Relaxed structures: Cmc21 SrBi2Ta2O9(110) on Pbam Ca2SnO4(010)

1 cell of SrBi2Ta2O9(110) on 4 of Ca2SnO4(010), with [001] along [100]; the film is strained by +4.2% and +3.1% in the plane and −1.6% along its normal. The learned potential PET-MAD placed the film on the substrate, for up to three pairs of terminations. DFT then relaxed up to 6 Å on each side of the interface, with the rest of the substrate held and the rest of the film rigid, and the same atoms of each slab alone.

The interface (16 Bi, 32 Ca, 136 O, 16 Sn, 8 Sr and 16 Ta atoms), relaxed in r2SCAN+rVV10:
224
Lattice="0 5.7479 0 -13.0717 0 0 0 0 53.76" pbc="T T F"
O -11.44 3.879 6.551
O -8.172 3.879 6.551
O -4.905 3.879 6.551
O -1.637 3.879 6.551
Ca -9.806 5.237 6.787
Ca -6.538 5.237 6.787
Ca -3.27 5.237 6.787
Ca -0.002 5.237 6.787
O -9.804 1.515 7.856
O -6.536 1.515 7.856
O -3.268 1.515 7.856
O 0 1.515 7.856
Sn -11.438 2.851 8.286
Sn -8.17 2.851 8.286
Sn -4.902 2.851 8.286
Sn -1.634 2.851 8.286
O -9.804 4.139 8.867
O -6.537 4.139 8.867
O -3.269 4.139 8.867
O -0.001 4.139 8.867
Ca -9.803 0.41 10.108
Ca -6.535 0.41 10.108
Ca -3.267 0.41 10.108
Ca 0.001 0.41 10.108
O -11.438 2.075 10.168
O -8.17 2.075 10.168
O -4.902 2.075 10.168
O -1.634 2.075 10.168
O -11.439 4.96 11.285
O -8.171 4.96 11.285
O -4.903 4.96 11.285
O -1.635 4.96 11.285
Ca -9.804 3.277 11.381
Ca -6.536 3.277 11.381
Ca -3.268 3.277 11.381
Ca 0 3.277 11.381
O -9.804 1.305 12.665
O -6.536 1.305 12.665
O -3.268 1.305 12.665
O 0 1.305 12.665
Sn -11.438 0 13.14
Sn -8.17 0 13.14
Sn -4.902 0 13.14
Sn -1.634 0 13.14
O -9.804 4.443 13.615
O -6.536 4.443 13.615
O -3.268 4.443 13.615
O 0 4.443 13.615
Ca -9.804 2.471 14.899
Ca -6.536 2.471 14.899
Ca -3.268 2.471 14.899
Ca 0 2.471 14.899
O -11.438 0.786 15.01
O -8.17 0.786 15.01
O -4.902 0.786 15.01
O -1.634 0.786 15.01
O -11.438 3.66 16.11
O -8.17 3.66 16.11
O -4.902 3.66 16.11
O -1.634 3.66 16.11
Ca -9.804 5.345 16.221
Ca -6.536 5.345 16.221
Ca -3.268 5.345 16.221
Ca 0 5.345 16.221
O -9.804 1.569 17.505
O -6.536 1.569 17.505
O -3.268 1.569 17.505
O 0 1.569 17.505
Sn -11.438 2.874 17.98
Sn -8.17 2.874 17.98
Sn -4.902 2.874 17.98
Sn -1.634 2.874 17.98
O -9.804 4.179 18.455
O -6.536 4.179 18.455
O -3.268 4.179 18.455
O 0 4.179 18.455
Ca -9.815 0.424 19.733
Ca -6.516 0.401 19.74
Ca -3.27 0.407 19.779
Ca -0.005 0.405 19.756
O -11.45 2.098 19.842
O -8.18 2.087 19.84
O -4.891 2.092 19.841
O -1.622 2.092 19.849
Ca -9.812 3.325 20.944
O -8.178 4.947 20.88
Ca -13.067 3.293 21.037
Ca -3.275 3.29 21.027
O -4.906 4.949 20.983
O -11.453 4.985 21.003
O -1.611 4.96 20.985
Ca -6.527 3.257 21.08
O -6.524 1.209 22.152
O -9.837 1.339 22.278
O -3.231 1.278 22.303
O -13.045 1.322 22.385
Sn -8.113 0.022 22.715
Sn -11.428 0.039 22.89
Sn -4.939 5.738 22.875
Sn -1.679 5.713 22.872
O -3.313 4.391 23.232
O -9.746 4.552 23.23
O -6.599 4.377 23.327
O 0.001 4.499 23.35
Ca -9.741 2.565 24.199
Ca -3.274 2.39 24.383
Ca -0.116 2.466 24.411
O -8.069 1.033 24.469
O -4.957 1.021 24.589
O -1.628 0.815 24.712
O -11.4 0.975 24.834
Ca -6.48 2.537 24.981
O -11.44 3.548 25.483
O -1.884 3.416 25.884
Sr -0.081 5.24 26.177
Bi -8.44 5.684 26.33
O -9.264 2.147 26.567
Ta -11.166 2.228 26.771
O -6.846 4.047 26.774
O -0.07 1.872 26.933
O -6.803 1.144 27.059
Ta -1.953 2.384 27.438
O -3.789 1.99 27.55
O -11.121 0.419 27.736
Bi -5.153 0.1 27.975
O -11.184 3.421 28.211
Bi -7.595 2.935 28.425
O -1.578 0.778 28.721
O -1.486 3.689 28.659
O -8.775 4.981 28.652
Ta -10.582 5.116 29.249
O -5.968 4.019 29.463
O -5.897 1.138 29.702
Sr -12.638 2.201 29.76
O -12.534 5.092 29.923
Ta -1.562 5.177 30.093
O -3.413 4.944 30.248
O -10.29 0.826 30.508
Bi -4.512 2.916 30.525
O -10.222 3.674 30.599
O -1.264 3.557 31.349
Bi -6.881 5.668 31.463
O -1.221 0.678 31.551
O -7.986 2.118 31.81
Ta -9.852 2.298 31.87
O -12 2.178 32.119
O -5.457 3.971 32.196
Sr -11.928 5.202 32.329
O -5.386 1.097 32.475
Ta -0.901 2.27 32.768
O -9.967 3.69 33.218
O -9.937 0.817 33.32
O -2.652 2.153 33.516
Bi -3.744 5.741 33.555
Bi -6.336 2.819 33.772
O -7.536 4.988 33.773
O -0.272 3.724 33.949
O -0.227 0.85 34.103
Ta -9.267 5.172 34.517
O -4.748 4.006 34.839
Sr -11.316 2.328 34.962
O -4.691 1.14 35.105
O -11.271 5.052 35.174
Ta -0.312 5.144 35.422
O -2.2 5.051 35.486
Bi -3.235 2.829 35.839
O -8.969 3.581 35.772
O -8.945 0.707 35.92
O -0.02 3.557 36.661
Bi -5.637 5.668 36.775
O -13.049 0.678 36.863
O -6.742 2.118 37.122
Ta -8.608 2.298 37.182
O -10.756 2.178 37.431
O -4.213 3.971 37.508
Sr -10.684 5.202 37.642
O -4.142 1.097 37.787
Ta -12.729 2.27 38.08
O -8.723 3.69 38.531
O -8.693 0.817 38.632
O -1.408 2.153 38.828
Bi -2.5 5.741 38.867
Bi -5.092 2.819 39.084
O -6.292 4.988 39.085
O -12.099 3.724 39.261
O -12.055 0.85 39.415
Ta -8.023 5.172 39.829
O -3.504 4.006 40.151
Sr -10.072 2.328 40.274
O -3.447 1.14 40.417
O -10.027 5.052 40.486
Ta -12.14 5.144 40.734
O -0.956 5.051 40.798
O -7.726 3.581 41.084
O -7.701 0.707 41.233
Bi -1.991 2.829 41.151
O -11.812 0.713 42.136
O -11.798 3.609 42.052
Bi -4.438 5.692 42.157
O -5.531 2.019 42.474
Ta -7.38 2.306 42.513
O -9.5 2.222 42.614
Sr -9.428 5.045 42.848
O -2.928 3.973 42.889
O -2.94 1.098 43.135
Ta -11.332 2.295 43.391
O -7.667 0.763 43.885
O -7.473 3.549 43.951
Bi -1.37 0.008 44.278
O -13.037 2.196 44.339
O -10.593 0.712 44.524
Bi -3.718 2.802 44.528
O -5.172 5.006 44.477
O -10.641 3.511 44.684
Ta -6.905 5.359 45.134
O -2.143 4.061 45.523
O -2.181 1.385 45.655
Sr -8.723 2.257 45.892
O -8.709 4.754 45.988
Ta -10.664 5.318 45.987
O -12.501 4.83 46.148
Bi -0.586 2.836 46.274
O -6.675 0.872 46.392
O -10.421 0.874 47.202

The strained slab of Cmc21 SrBi2Ta2O9(110) alone (16 Bi, 72 O, 8 Sr and 16 Ta atoms), relaxed in r2SCAN+rVV10:
112
Lattice="0 5.7479 0 -13.0717 0 0 0 0 35.84" pbc="T T F"
O -11.589 3.768 7.029
O -2.268 3.782 7.824
O -9.524 1.953 8.045
Bi -8.3 5.71 7.951
O -0.245 1.869 8.202
Ta -11.337 2.454 8.228
Sr -0.212 5.136 8.344
O -6.768 4.244 8.567
O -6.767 1.193 8.731
Ta -2.027 2.485 9.04
O -11.384 0.658 9.54
O -3.763 2.018 9.598
O -11.408 3.591 9.7
Bi -5.144 5.727 9.708
O -8.98 5.089 9.883
Bi -7.541 2.893 9.961
O -1.444 0.694 10.296
O -1.302 3.635 10.321
Ta -10.675 5.193 10.83
O -5.979 3.956 11.107
O -5.948 1.097 11.358
Sr -12.593 2.187 11.366
O -12.515 5.073 11.604
O -3.416 4.914 11.737
Ta -1.556 5.169 11.71
Bi -4.492 2.842 12.127
O -10.179 3.625 12.1
O -10.241 0.77 12.158
O -1.267 3.565 12.966
Bi -6.884 5.676 13.079
O -1.224 0.686 13.167
O -7.989 2.126 13.426
Ta -9.854 2.306 13.487
O -12.003 2.186 13.735
O -5.46 3.979 13.812
Sr -11.931 5.21 13.946
O -5.388 1.105 14.091
Ta -0.904 2.278 14.384
O -9.97 3.698 14.835
O -9.94 0.826 14.936
O -2.655 2.161 15.132
Bi -3.747 0.001 15.171
Bi -6.339 2.827 15.388
O -7.539 4.997 15.389
O -0.274 3.732 15.565
O -0.23 0.858 15.719
Ta -9.27 5.18 16.133
O -4.751 4.014 16.455
Sr -11.319 2.336 16.578
O -4.694 1.148 16.721
O -11.274 5.06 16.79
Ta -0.315 5.152 17.038
O -2.202 5.059 17.102
O -8.972 3.59 17.388
O -8.948 0.715 17.537
Bi -3.238 2.837 17.455
O -0.023 3.565 18.278
Bi -5.64 5.676 18.391
O -13.052 0.686 18.479
O -6.745 2.126 18.738
Ta -8.611 2.306 18.799
O -10.759 2.186 19.047
O -4.216 3.979 19.124
Sr -10.687 5.21 19.258
O -4.144 1.105 19.403
Ta -12.732 2.278 19.697
O -8.726 3.698 20.147
O -8.696 0.826 20.248
O -1.411 2.161 20.444
Bi -2.503 0.001 20.483
Bi -5.095 2.827 20.7
O -6.295 4.997 20.701
O -12.102 3.732 20.877
O -12.058 0.858 21.031
Ta -8.026 5.18 21.445
O -3.507 4.014 21.767
Sr -10.075 2.336 21.89
O -3.45 1.148 22.033
O -10.03 5.06 22.102
O -0.958 5.059 22.415
Ta -12.143 5.152 22.35
O -7.728 3.59 22.7
O -7.704 0.715 22.849
Bi -1.994 2.837 22.767
O -11.8 3.618 23.668
O -11.815 0.721 23.752
Bi -4.441 5.7 23.774
O -5.534 2.028 24.09
Ta -7.383 2.314 24.13
O -9.503 2.23 24.23
O -2.931 3.981 24.506
Sr -9.431 5.053 24.465
O -2.943 1.106 24.751
Ta -11.335 2.303 25.007
O -7.67 0.771 25.501
O -7.476 3.558 25.567
Bi -1.373 0.016 25.894
O -13.04 2.204 25.955
O -10.596 0.721 26.14
Bi -3.721 2.81 26.145
O -5.175 5.014 26.093
O -10.644 3.52 26.3
Ta -6.908 5.368 26.75
O -2.146 4.07 27.14
O -2.184 1.393 27.271
Sr -8.726 2.265 27.508
O -8.711 4.762 27.604
Ta -10.667 5.326 27.604
O -12.504 4.839 27.764
Bi -0.589 2.844 27.89
O -6.678 0.88 28.008
O -10.424 0.882 28.819

The interface (16 Bi, 32 Ca, 136 O, 16 Sn, 8 Sr and 16 Ta atoms), relaxed in r2SCAN+rVV10:
224
Lattice="0 5.7479 0 -13.0717 0 0 0 0 53.76" pbc="T T F"
O -11.44 3.879 6.575
O -8.172 3.879 6.575
O -4.905 3.879 6.575
O -1.637 3.879 6.575
Ca -9.806 5.237 6.812
Ca -6.538 5.237 6.812
Ca -3.27 5.237 6.812
Ca -0.002 5.237 6.812
O -9.804 1.515 7.881
O -6.536 1.515 7.881
O -3.268 1.515 7.881
O 0 1.515 7.881
Sn -11.438 2.851 8.311
Sn -8.17 2.851 8.311
Sn -4.902 2.851 8.311
Sn -1.634 2.851 8.311
O -9.804 4.139 8.891
O -6.537 4.139 8.891
O -3.269 4.139 8.891
O -0.001 4.139 8.891
Ca -9.803 0.41 10.133
Ca -6.535 0.41 10.133
Ca -3.267 0.41 10.133
Ca 0.001 0.41 10.133
O -11.438 2.075 10.193
O -8.17 2.075 10.193
O -4.902 2.075 10.193
O -1.634 2.075 10.193
O -11.439 4.96 11.31
O -8.171 4.96 11.31
O -4.903 4.96 11.31
O -1.635 4.96 11.31
Ca -9.804 3.277 11.406
Ca -6.536 3.277 11.406
Ca -3.268 3.277 11.406
Ca 0 3.277 11.406
O -9.804 1.305 12.689
O -6.536 1.305 12.689
O -3.268 1.305 12.689
O 0 1.305 12.689
Sn -11.438 0 13.165
Sn -8.17 0 13.165
Sn -4.902 0 13.165
Sn -1.634 0 13.165
O -9.804 4.443 13.64
O -6.536 4.443 13.64
O -3.268 4.443 13.64
O 0 4.443 13.64
Ca -9.804 2.471 14.923
Ca -6.536 2.471 14.923
Ca -3.268 2.471 14.923
Ca 0 2.471 14.923
O -11.438 0.786 15.035
O -8.17 0.786 15.035
O -4.902 0.786 15.035
O -1.634 0.786 15.035
O -11.438 3.66 16.134
O -8.17 3.66 16.134
O -4.902 3.66 16.134
O -1.634 3.66 16.134
Ca -9.804 5.345 16.246
Ca -6.536 5.345 16.246
Ca -3.268 5.345 16.246
Ca 0 5.345 16.246
O -9.804 1.569 17.53
O -6.536 1.569 17.53
O -3.268 1.569 17.53
O 0 1.569 17.53
Sn -11.438 2.874 18.005
Sn -8.17 2.874 18.005
Sn -4.902 2.874 18.005
Sn -1.634 2.874 18.005
O -9.804 4.179 18.48
O -6.536 4.179 18.48
O -3.268 4.179 18.48
O 0 4.179 18.48
Ca -9.785 0.397 19.761
Ca -6.537 0.411 19.805
Ca -3.272 0.406 19.776
Ca -0.014 0.424 19.764
O -11.446 2.084 19.865
O -8.162 2.091 19.866
O -4.889 2.094 19.873
O -1.647 2.099 19.867
O -11.44 4.939 20.9
Ca -6.539 3.298 21.04
Ca -0.013 3.324 20.97
O -8.18 4.947 21.006
O -4.875 4.969 21.004
O -1.656 4.988 21.034
Ca -9.794 3.248 21.111
Ca -3.265 3.296 21.067
O -9.796 1.206 22.208
O -6.503 1.282 22.308
O -0.034 1.33 22.292
O -3.244 1.339 22.417
Sn -11.386 0.002 22.735
Sn -1.634 0.045 22.924
Sn -8.199 5.729 22.898
Sn -4.936 5.737 22.888
O -6.562 4.403 23.244
O -13.022 4.54 23.245
O -9.861 4.364 23.366
O -3.278 4.505 23.381
Ca -13.027 2.549 24.219
Ca -6.53 2.407 24.377
O -11.389 0.994 24.494
Ca -3.377 2.507 24.477
O -8.19 1.012 24.612
O -4.885 0.849 24.724
O -1.62 1.004 24.846
Ca -9.764 2.435 25.002
O -1.551 3.619 25.519
O -5.361 3.42 26.042
Sr -3.419 5.33 26.286
Bi -11.882 5.637 26.31
O -12.542 1.991 26.61
Ta -1.389 2.32 26.842
O -3.321 2.121 26.944
O -10.102 0.869 27.018
O -10.028 3.778 26.955
Ta -5.333 2.422 27.617
O -1.426 0.485 27.752
O -7.104 2.135 28.039
Bi -8.639 5.188 27.958
O -1.28 3.514 28.284
O -4.757 0.697 28.481
Bi -10.768 2.425 28.509
O -12.061 5.253 28.647
O -4.806 3.676 28.9
Ta -0.733 5.237 29.276
O -9.339 0.888 29.519
O -9.279 3.776 29.601
Sr -2.801 2.251 29.777
O -2.766 5.347 29.969
Ta -4.817 5.304 30.109
O -6.694 5.563 30.262
O -0.498 1.1 30.447
Bi -7.715 1.798 30.515
O -0.45 3.956 30.725
O -4.568 1.119 31.365
Bi -10.185 4.756 31.478
O -4.525 3.998 31.567
O -11.29 2.558 31.825
Ta -0.084 2.378 31.886
O -2.232 2.498 32.134
O -8.761 0.705 32.211
Sr -2.16 5.222 32.345
O -8.69 3.579 32.49
Ta -4.205 2.406 32.784
O -0.2 0.987 33.234
O -0.17 3.859 33.336
O -5.956 2.523 33.531
Bi -7.048 4.683 33.571
Bi -9.64 1.857 33.787
O -10.84 5.436 33.788
O -3.576 0.953 33.964
O -3.531 3.826 34.119
Ta -12.571 5.252 34.533
O -8.052 0.67 34.854
Sr -1.548 2.348 34.977
O -7.995 3.536 35.12
O -1.504 5.372 35.189
Ta -3.616 5.28 35.437
O -5.504 5.373 35.502
O -12.273 1.095 35.787
Bi -6.539 1.847 35.854
O -12.249 3.969 35.936
O -3.324 1.119 36.677
Bi -8.941 4.756 36.79
O -3.281 3.998 36.879
O -10.046 2.558 37.137
Ta -11.912 2.378 37.198
O -0.989 2.498 37.446
O -7.517 0.705 37.523
Sr -0.916 5.222 37.657
O -7.446 3.579 37.802
Ta -2.961 2.406 38.096
O -12.027 0.987 38.546
O -11.997 3.859 38.648
O -4.712 2.523 38.843
Bi -5.804 4.683 38.883
Bi -8.396 1.857 39.099
O -9.596 5.436 39.1
O -2.332 0.953 39.276
O -2.287 3.826 39.431
Ta -11.327 5.252 39.845
O -6.808 0.67 40.166
Sr -0.304 2.348 40.289
O -6.751 3.536 40.432
O -0.26 5.372 40.501
Ta -2.372 5.28 40.749
O -4.26 5.373 40.814
O -11.03 1.095 41.099
Bi -5.295 1.847 41.166
O -11.005 3.969 41.248
O -2.014 1.051 42.008
O -2.078 3.948 42.22
Bi -7.718 4.724 42.203
O -8.811 2.503 42.394
Ta -10.648 2.457 42.509
O -12.833 2.546 42.652
O -6.225 0.635 42.907
Sr -12.727 5.145 42.855
O -6.252 3.496 43.148
Ta -1.594 2.462 43.396
O -10.938 0.904 43.792
O -10.76 3.674 44.031
O -3.277 2.134 44.307
Bi -4.638 4.635 44.312
O -8.458 5.224 44.421
O -0.759 0.893 44.469
Bi -7.001 1.842 44.539
O -1 3.651 44.825
Ta -10.21 5.489 45.073
O -5.488 0.5 45.548
O -5.434 3.176 45.651
Sr -12.04 2.421 45.876
O -12.041 4.955 45.922
Ta -0.942 5.493 45.917
O -2.87 5.354 45.973
O -9.961 1.007 46.331
Bi -3.893 1.699 46.277
O -0.705 1.014 47.178

The strained slab of Cmc21 SrBi2Ta2O9(110) alone (16 Bi, 72 O, 8 Sr and 16 Ta atoms), relaxed in r2SCAN+rVV10:
112
Lattice="0 5.7479 0 -13.0717 0 0 0 0 35.84" pbc="T T F"
O -1.721 3.89 7.061
O -5.567 3.908 7.929
Bi -11.628 4.565 7.975
O -3.491 2.083 8.307
O -12.66 2.486 8.3
Ta -1.518 2.622 8.325
Sr -3.488 5.304 8.372
O -10.116 0.307 8.619
O -10.033 3.376 8.719
Ta -5.331 2.63 9.177
O -1.464 0.791 9.435
Bi -8.516 4.732 9.727
O -7.08 2.373 9.813
O -1.729 3.782 9.761
Bi -10.89 1.776 9.948
O -12.275 5.003 9.936
O -4.782 0.806 10.198
O -4.604 3.773 10.475
Ta -0.876 5.316 10.857
O -9.27 0.645 11.108
Sr -2.801 2.268 11.381
O -9.288 3.53 11.354
O -2.718 5.431 11.591
Ta -4.897 5.352 11.738
O -6.737 5.38 11.817
O -0.384 1.051 12.052
Bi -7.809 1.869 12.069
O -0.492 3.903 12.215
O -4.573 1.128 12.975
Bi -10.19 4.765 13.088
O -4.53 4.007 13.177
O -11.295 2.567 13.435
Ta -0.089 2.387 13.496
O -2.237 2.507 13.744
O -8.766 0.714 13.821
Sr -2.165 5.231 13.955
O -8.694 3.588 14.1
Ta -4.21 2.415 14.394
O -0.205 0.996 14.844
O -0.174 3.868 14.946
O -5.961 2.532 15.141
Bi -7.053 4.692 15.181
Bi -9.645 1.866 15.397
O -10.845 5.445 15.398
O -3.58 0.962 15.574
O -3.536 3.835 15.729
Ta -12.576 5.261 16.143
O -8.057 0.679 16.464
Sr -1.553 2.357 16.587
O -8 3.545 16.73
O -1.508 5.381 16.799
Ta -3.621 5.289 17.047
O -5.508 5.382 17.112
O -12.278 1.104 17.397
Bi -6.544 1.857 17.464
O -12.254 3.978 17.546
O -3.329 1.128 18.287
Bi -8.946 4.765 18.4
O -3.286 4.007 18.489
O -10.051 2.567 18.747
Ta -11.917 2.387 18.808
O -7.522 0.714 19.133
O -0.993 2.507 19.056
Sr -0.921 5.231 19.267
O -7.45 3.588 19.412
Ta -2.966 2.415 19.706
O -12.032 0.996 20.156
O -12.002 3.868 20.258
O -4.717 2.532 20.453
Bi -5.809 4.692 20.493
Bi -8.401 1.866 20.709
O -9.601 5.445 20.71
O -2.336 0.962 20.886
O -2.292 3.835 21.041
Ta -11.332 5.261 21.455
O -6.813 0.679 21.776
Sr -0.309 2.357 21.899
O -6.756 3.545 22.042
O -0.265 5.381 22.111
Ta -2.377 5.289 22.36
O -4.264 5.382 22.424
O -11.034 1.104 22.709
Bi -5.3 1.857 22.776
O -11.01 3.978 22.858
O -2.019 1.06 23.618
O -2.083 3.957 23.83
Bi -7.722 4.733 23.813
O -8.816 2.513 24.004
Ta -10.652 2.466 24.119
O -12.838 2.555 24.262
O -6.23 0.644 24.517
Sr -12.732 5.154 24.465
O -6.256 3.505 24.758
Ta -1.599 2.471 25.007
O -10.942 0.913 25.402
O -10.765 3.683 25.641
O -3.282 2.143 25.917
Bi -4.643 4.644 25.922
O -8.463 5.233 26.031
O -0.764 0.902 26.079
Bi -7.005 1.851 26.149
O -1.004 3.66 26.435
Ta -10.215 5.498 26.683
O -5.493 0.509 27.158
O -5.439 3.185 27.261
Sr -12.045 2.429 27.486
O -12.045 4.963 27.532
Ta -0.947 5.502 27.527
O -2.875 5.363 27.583
O -9.966 1.016 27.941
Bi -3.897 1.708 27.887
O -0.71 1.023 28.788

The interface (16 Bi, 32 Ca, 136 O, 16 Sn, 8 Sr and 16 Ta atoms), relaxed in r2SCAN+rVV10:
224
Lattice="0 5.7479 0 -13.0717 0 0 0 0 56" pbc="T T F"
O -9.804 1.084 7.548
O -6.536 1.084 7.548
O -3.268 1.084 7.548
O 0 1.084 7.548
Sn -11.439 5.712 8.16
Sn -8.171 5.712 8.16
Sn -4.903 5.712 8.16
Sn -1.635 5.712 8.16
O -9.804 4.421 8.527
O -6.536 4.421 8.527
O -3.268 4.421 8.527
O 0 4.421 8.527
Ca -9.804 2.467 9.73
Ca -6.536 2.467 9.73
Ca -3.268 2.467 9.73
Ca 0 2.467 9.73
O -11.439 0.795 9.984
O -8.171 0.795 9.984
O -4.904 0.795 9.984
O -1.635 0.795 9.984
O -11.44 3.655 10.996
O -8.172 3.655 10.996
O -4.904 3.655 10.996
O -1.636 3.655 10.996
Ca -9.805 5.342 11.182
Ca -6.537 5.342 11.182
Ca -3.269 5.342 11.182
Ca -0.001 5.342 11.182
O -9.804 1.569 12.428
O -6.536 1.569 12.428
O -3.268 1.569 12.428
O 0 1.569 12.428
Sn -11.438 2.874 12.87
Sn -8.17 2.874 12.87
Sn -4.902 2.874 12.87
Sn -1.634 2.874 12.87
O -9.804 4.179 13.345
O -6.536 4.179 13.345
O -3.268 4.179 13.345
O 0 4.179 13.345
Ca -9.804 0.403 14.628
Ca -6.536 0.403 14.628
Ca -3.268 0.403 14.628
Ca 0 0.403 14.628
O -11.438 2.088 14.74
O -8.17 2.088 14.74
O -4.902 2.088 14.74
O -1.634 2.088 14.74
O -11.438 4.962 15.839
O -8.17 4.962 15.839
O -4.902 4.962 15.839
O -1.634 4.962 15.839
Ca -9.804 3.277 15.951
Ca -6.536 3.277 15.951
Ca -3.268 3.277 15.951
Ca 0 3.277 15.951
O -9.804 1.305 17.235
O -6.536 1.305 17.235
O -3.268 1.305 17.235
O 0 1.305 17.235
Sn -11.438 0 17.71
Sn -8.17 0 17.71
Sn -4.902 0 17.71
Sn -1.634 0 17.71
O -9.804 4.443 18.185
O -6.536 4.443 18.185
O -3.268 4.443 18.185
O 0 4.443 18.185
Ca -9.804 2.471 19.469
Ca -6.536 2.471 19.469
Ca -3.268 2.471 19.469
Ca 0 2.471 19.469
O -11.438 0.786 19.58
O -8.17 0.786 19.58
O -4.902 0.786 19.58
O -1.634 0.786 19.58
O -11.436 3.685 20.676
O -8.172 3.657 20.652
O -4.911 3.657 20.672
O -1.629 3.664 20.701
Ca -6.525 5.327 20.726
Ca -9.811 5.348 20.783
Ca -3.262 5.345 20.788
Ca -0.016 5.367 20.841
O -9.839 1.578 22.009
O -6.468 1.559 21.998
O -3.251 1.571 22.081
O -0.038 1.61 22.073
Sn -8.187 2.821 22.477
Sn -11.468 2.868 22.513
Sn -4.852 2.862 22.542
Sn -1.653 2.894 22.592
O -6.567 4.141 23.032
O -3.3 4.212 22.951
O -13.064 4.211 23.056
O -9.759 4.162 23.07
Ca -6.421 0.406 24.084
Ca -3.192 0.338 24.35
O -8.095 1.924 24.251
O -11.46 2.072 24.35
Ca -9.838 0.411 24.356
O -4.877 2.063 24.441
O -1.686 2.138 24.492
Ca -0.033 0.48 24.576
Ca -6.552 3.309 25.359
Ca -0.067 3.524 25.43
O -4.938 5.014 25.518
Ca -10.081 3.352 25.558
O -1.715 4.966 25.595
O -11.404 5.153 25.67
Ca -3.26 3.368 26.04
O -8.279 4.545 26.29
O -8.788 1.9 26.742
O -12.454 2.299 27.182
Bi -5.34 0.033 27.545
O -6.316 3.185 27.685
O -3.89 1.645 27.814
Sr -10.251 0.386 27.94
Ta -8.212 3.3 27.865
O -10.306 3.656 28.089
O -3.746 4.513 28.229
Ta -12.133 3.213 28.755
O -8.197 4.887 29.178
O -8.336 1.977 29.346
O -0.867 3.613 29.269
Bi -2.072 5.561 29.378
Bi -4.641 2.746 29.508
O -5.831 0.663 29.863
O -11.522 1.871 29.857
O -11.655 4.877 29.914
Ta -7.621 0.483 30.463
O -3.048 1.636 30.624
Sr -9.585 3.391 30.943
O -2.99 4.513 30.976
O -9.622 0.482 31.178
O -0.488 0.657 31.334
Ta -11.671 0.427 31.353
Bi -1.603 2.727 31.732
O -7.345 1.965 31.798
O -7.343 4.831 31.821
O -11.437 2.041 32.59
Bi -3.982 5.678 32.703
O -11.394 4.92 32.791
O -5.087 3.48 33.05
Ta -6.953 3.3 33.111
O -2.558 1.627 33.436
O -9.101 3.42 33.359
Sr -9.029 0.396 33.569
O -2.487 4.501 33.715
Ta -11.074 3.328 34.008
O -7.069 1.908 34.459
O -7.038 4.781 34.56
O -12.825 3.445 34.756
Bi -0.846 5.605 34.795
O -4.637 0.61 35.013
Bi -3.437 2.779 35.012
O -10.444 1.874 35.189
O -10.4 4.748 35.343
Ta -6.369 0.426 35.757
O -1.849 1.592 36.078
Sr -8.417 3.27 36.202
O -1.792 4.458 36.345
O -8.373 0.546 36.414
O -12.372 0.547 36.726
Ta -10.485 0.454 36.662
O -6.071 2.017 37.012
Bi -0.337 2.769 37.079
O -6.046 4.891 37.16
O -10.193 2.041 37.902
Bi -2.739 5.678 38.015
O -10.15 4.92 38.103
Ta -5.709 3.3 38.423
O -3.843 3.48 38.362
O -1.314 1.627 38.748
O -7.858 3.42 38.671
Sr -7.785 0.396 38.882
O -1.243 4.501 39.027
Ta -9.83 3.328 39.32
O -5.825 1.908 39.771
O -5.795 4.781 39.872
O -11.581 3.445 40.068
Bi -12.673 5.605 40.107
O -3.393 0.61 40.325
Bi -2.193 2.779 40.324
O -9.2 1.874 40.501
O -9.156 4.748 40.655
Ta -5.125 0.426 41.069
O -0.606 1.592 41.391
Sr -7.173 3.27 41.514
O -7.129 0.546 41.726
O -0.548 4.458 41.657
O -11.128 0.547 42.038
Ta -9.241 0.454 41.974
O -4.827 2.017 42.324
Bi -12.164 2.769 42.391
O -4.802 4.891 42.473
O -8.899 1.989 43.292
O -8.913 4.885 43.376
Bi -1.539 5.654 43.398
O -2.632 3.579 43.714
Ta -4.481 3.292 43.753
O -6.601 3.376 43.854
Sr -6.529 0.553 44.088
O -0.029 1.625 44.129
O -0.041 4.5 44.375
Ta -8.433 3.303 44.631
O -4.768 4.835 45.125
O -4.574 2.049 45.191
Bi -11.543 5.59 45.518
O -10.138 3.402 45.579
O -2.273 0.592 45.717
Bi -0.82 2.796 45.768
O -7.694 4.886 45.764
O -7.742 2.087 45.924
Ta -4.007 0.238 46.374
O -12.316 1.536 46.763
O -12.354 4.214 46.895
Sr -5.824 3.341 47.132
Ta -7.766 0.28 47.228
O -5.81 0.844 47.228
O -9.602 0.767 47.388
Bi -10.759 2.762 47.514
O -3.776 4.726 47.632
O -7.522 4.724 48.443
